Relaxed structures: R-3m Bi2Se3(0001) on P21/c NdCuS2(001)

6 cells of Bi2Se3(0001) on 2 of NdCuS2(001), with [10-10] along [010]; the film is strained by +4.4% and −0.2% in the plane and −2.1% along its normal. The learned potential PET-MAD placed the film on the substrate, for up to three pairs of terminations. DFT then relaxed up to 6 Å on each side of the interface, with the rest of the substrate held and the rest of the film rigid, and the same atoms of each slab alone.

The interface (36 Bi, 28 Cu, 28 Nd, 56 S and 54 Se atoms), relaxed in r2SCAN+rVV10:
202
Lattice="0 7.1719 0 -12.9913 0 0 0 0 64.8" pbc="T T F"
S -10.388 5.082 6.671
S -3.893 5.082 6.671
Nd -11.06 0.262 8.013
Nd -4.564 0.262 8.013
Cu -12.018 4.679 8.226
Cu -5.523 4.679 8.226
S -7.175 6.425 8.292
S -0.679 6.425 8.292
S -12.737 2.599 8.455
S -6.241 2.599 8.455
Nd -8.689 4.093 8.659
Nd -2.193 4.093 8.659
Cu -7.368 1.136 9.797
Cu -0.872 1.136 9.797
S -9.59 1.67 9.956
S -3.095 1.67 9.956
S -10.749 5.561 10.119
S -4.253 5.561 10.119
Cu -6.507 6.016 10.509
Cu -0.012 6.016 10.509
Nd -11.607 3.182 11.444
Nd -5.112 3.182 11.444
S -7.717 4.408 11.672
S -1.222 4.408 11.672
S -6.622 0.827 12.02
S -0.126 0.827 12.02
Nd -9.216 6.823 12.169
Nd -2.72 6.823 12.169
Cu -7.857 2.463 13.148
Cu -1.361 2.463 13.148
S -10.082 1.969 13.537
S -3.586 1.969 13.537
S -11.201 5.203 13.552
S -4.706 5.203 13.552
Cu -6.93 4.709 13.941
Cu -0.435 4.709 13.941
Nd -12.071 0.37 14.881
Nd -5.575 0.37 14.881
S -8.176 6.346 15.057
S -1.68 6.346 15.057
S -7.082 2.76 15.412
S -0.586 2.76 15.412
Nd -9.682 3.956 15.588
Nd -3.186 3.956 15.588
Cu -8.327 1.123 16.528
Cu -1.831 1.123 16.528
S -10.552 1.617 16.917
S -4.056 1.617 16.917
S -11.671 5.555 16.932
S -5.176 5.555 16.932
Cu -7.4 6.049 17.321
Cu -0.905 6.049 17.321
Nd -12.541 3.216 18.262
Nd -6.045 3.216 18.262
S -8.646 4.412 18.437
S -2.15 4.412 18.437
S -7.552 0.826 18.793
S -1.056 0.826 18.793
Nd -10.152 6.802 18.969
Nd -3.656 6.802 18.969
Cu -8.797 2.463 19.909
Cu -2.301 2.463 19.909
S -11.022 1.969 20.298
S -4.526 1.969 20.298
S -12.141 5.203 20.313
S -5.646 5.203 20.313
Cu -7.87 4.709 20.702
Cu -1.375 4.709 20.702
Nd -6.515 0.37 21.642
Nd -0.019 0.37 21.642
S -9.116 6.346 21.818
S -2.62 6.346 21.818
S -8.021 2.76 22.173
S -1.526 2.76 22.173
Nd -10.622 3.956 22.349
Nd -4.126 3.956 22.349
Cu -9.267 1.123 23.29
Cu -2.771 1.123 23.29
S -11.492 1.617 23.678
S -4.996 1.617 23.678
S -12.611 5.555 23.693
S -6.116 5.555 23.693
Cu -8.34 6.049 24.082
Cu -1.845 6.049 24.082
Nd -6.976 3.238 25.024
Nd -0.49 3.24 25.002
S -9.566 4.406 25.147
S -3.086 4.396 25.127
S -8.465 0.809 25.524
S -1.981 0.821 25.512
Nd -11.071 6.774 25.764
Nd -4.569 6.753 25.78
Cu -9.676 2.433 26.653
Cu -3.215 2.421 26.654
S -11.933 2.031 27
S -5.484 1.965 27.078
S -6.547 5.212 27.245
S -0.027 5.23 27.227
Cu -2.23 4.658 27.325
Cu -8.764 4.676 27.391
Nd -7.631 0.433 28.339
Nd -1.009 0.509 28.31
S -3.429 6.14 28.53
S -9.995 6.2 28.572
S -2.489 2.844 28.849
Cu -3.948 1.075 28.883
S -8.979 2.807 28.852
Cu -10.596 1.097 29.031
Nd -5.04 3.841 29.204
Nd -11.531 3.868 29.233
S -5.726 1.185 30.249
S -12.417 1.549 30.273
Se -8.015 6.789 32.124
Se -5.45 3.844 32.228
Se -3.095 6.876 32.176
Se -9.964 3.342 32.286
Se -1.237 3.407 32.345
Se -12.041 6.646 32.359
Bi -5.569 1.004 32.852
Bi -9.914 0.871 33.756
Bi -1.202 0.936 33.816
Bi -12.033 4.411 33.9
Bi -7.765 4.549 33.916
Bi -3.271 4.601 33.918
Se -7.722 2.041 35.566
Se -3.336 2.052 35.594
Se -5.621 5.689 35.641
Se -9.824 5.65 35.678
Se -1.198 5.691 35.725
Se -12.016 1.961 35.773
Bi -9.865 3.186 37.562
Bi -5.534 3.186 37.562
Bi -1.204 3.186 37.562
Bi -12.03 6.772 37.562
Bi -7.7 6.772 37.562
Bi -3.369 6.772 37.562
Se -9.865 0.771 39.074
Se -5.534 0.771 39.074
Se -1.204 0.771 39.074
Se -12.03 4.357 39.074
Se -7.7 4.357 39.074
Se -3.369 4.357 39.074
Se -12.029 2.04 41.782
Se -7.698 2.04 41.782
Se -3.368 2.04 41.782
Se -9.864 5.626 41.782
Se -5.533 5.626 41.782
Se -1.203 5.626 41.782
Bi -9.864 3.21 43.294
Bi -5.533 3.21 43.294
Bi -1.203 3.21 43.294
Bi -12.029 6.796 43.294
Bi -7.698 6.796 43.294
Bi -3.368 6.796 43.294
Se -9.864 0.808 45.194
Se -5.534 0.808 45.194
Se -1.204 0.808 45.194
Se -12.03 4.394 45.194
Se -7.699 4.394 45.194
Se -3.369 4.394 45.194
Bi -12.03 1.991 47.094
Bi -7.7 1.991 47.094
Bi -3.369 1.991 47.094
Bi -9.865 5.577 47.094
Bi -5.534 5.577 47.094
Bi -1.204 5.577 47.094
Se -9.865 3.162 48.606
Se -5.534 3.162 48.606
Se -1.204 3.162 48.606
Se -12.03 6.748 48.606
Se -7.7 6.748 48.606
Se -3.369 6.748 48.606
Se -9.864 0.845 51.314
Se -5.533 0.845 51.314
Se -1.203 0.845 51.314
Se -12.029 4.431 51.314
Se -7.698 4.431 51.314
Se -3.368 4.431 51.314
Bi -12.029 2.014 52.826
Bi -7.698 2.014 52.826
Bi -3.368 2.014 52.826
Bi -9.864 5.601 52.826
Bi -5.533 5.601 52.826
Bi -1.203 5.601 52.826
Se -9.859 3.158 54.704
Se -5.529 3.158 54.704
Se -1.198 3.158 54.704
Se -12.024 6.744 54.704
Se -7.694 6.744 54.704
Se -3.363 6.744 54.704
Bi -9.86 0.72 56.608
Bi -5.529 0.72 56.608
Bi -1.199 0.72 56.608
Bi -12.025 4.306 56.608
Bi -7.694 4.306 56.608
Bi -3.364 4.306 56.608
Se -12.022 1.885 58.097
Se -7.691 1.885 58.097
Se -3.361 1.885 58.097
Se -9.856 5.471 58.097
Se -5.526 5.471 58.097
Se -1.196 5.471 58.097

The strained slab of R-3m Bi2Se3(0001) alone (36 Bi and 54 Se atoms), relaxed in r2SCAN+rVV10:
90
Lattice="0 7.1719 0 -12.9913 0 0 0 0 40.32" pbc="T T F"
Se -9.803 3.293 7.256
Se -5.472 3.291 7.255
Se -1.141 3.292 7.256
Se -11.968 6.879 7.256
Se -7.637 6.875 7.256
Se -3.307 6.878 7.256
Bi -9.804 0.871 8.743
Bi -5.476 0.87 8.745
Bi -1.146 0.87 8.746
Bi -11.971 4.456 8.744
Bi -7.64 4.454 8.745
Bi -3.311 4.456 8.745
Se -11.97 2.018 10.649
Se -3.31 2.019 10.65
Se -9.805 5.606 10.648
Se -5.475 5.604 10.65
Se -1.144 5.604 10.65
Se -7.64 2.017 10.65
Bi -9.81 3.158 12.529
Bi -5.479 3.158 12.529
Bi -1.149 3.158 12.529
Bi -11.975 6.744 12.529
Bi -7.644 6.744 12.529
Bi -3.314 6.744 12.529
Se -9.81 0.743 14.041
Se -5.479 0.743 14.041
Se -1.149 0.743 14.041
Se -11.975 4.329 14.041
Se -7.644 4.329 14.041
Se -3.314 4.329 14.041
Se -11.974 2.012 16.749
Se -7.643 2.012 16.749
Se -3.313 2.012 16.749
Se -9.808 5.598 16.749
Se -5.478 5.598 16.749
Se -1.147 5.598 16.749
Bi -9.808 3.182 18.261
Bi -5.478 3.182 18.261
Bi -1.148 3.182 18.261
Bi -11.974 6.768 18.261
Bi -7.643 6.768 18.261
Bi -3.313 6.768 18.261
Se -9.809 0.78 20.161
Se -5.479 0.78 20.161
Se -1.148 0.78 20.161
Se -11.974 4.366 20.161
Se -7.644 4.366 20.161
Se -3.314 4.366 20.161
Bi -11.975 1.963 22.062
Bi -7.644 1.963 22.062
Bi -3.314 1.963 22.062
Bi -9.81 5.549 22.062
Bi -5.479 5.549 22.062
Bi -1.149 5.549 22.062
Se -9.81 3.133 23.573
Se -5.479 3.133 23.573
Se -1.149 3.133 23.573
Se -11.975 6.72 23.573
Se -7.644 6.72 23.573
Se -3.314 6.72 23.573
Se -9.808 0.817 26.281
Se -5.478 0.817 26.281
Se -1.147 0.817 26.281
Se -11.974 4.403 26.281
Se -7.643 4.403 26.281
Se -3.313 4.403 26.281
Bi -11.974 1.986 27.793
Bi -7.643 1.986 27.793
Bi -3.313 1.986 27.793
Bi -9.808 5.572 27.793
Bi -5.478 5.572 27.793
Bi -1.148 5.572 27.793
Se -9.804 3.13 29.671
Se -5.473 3.13 29.671
Se -1.143 3.13 29.671
Se -11.969 6.716 29.671
Se -7.639 6.716 29.671
Se -3.308 6.716 29.671
Bi -9.804 0.692 31.575
Bi -5.474 0.692 31.575
Bi -1.143 0.692 31.575
Bi -11.97 4.278 31.575
Bi -7.639 4.278 31.575
Bi -3.309 4.278 31.575
Se -11.966 1.857 33.065
Se -7.636 1.857 33.065
Se -3.305 1.857 33.065
Se -9.801 5.443 33.065
Se -5.471 5.443 33.065
Se -1.14 5.443 33.065
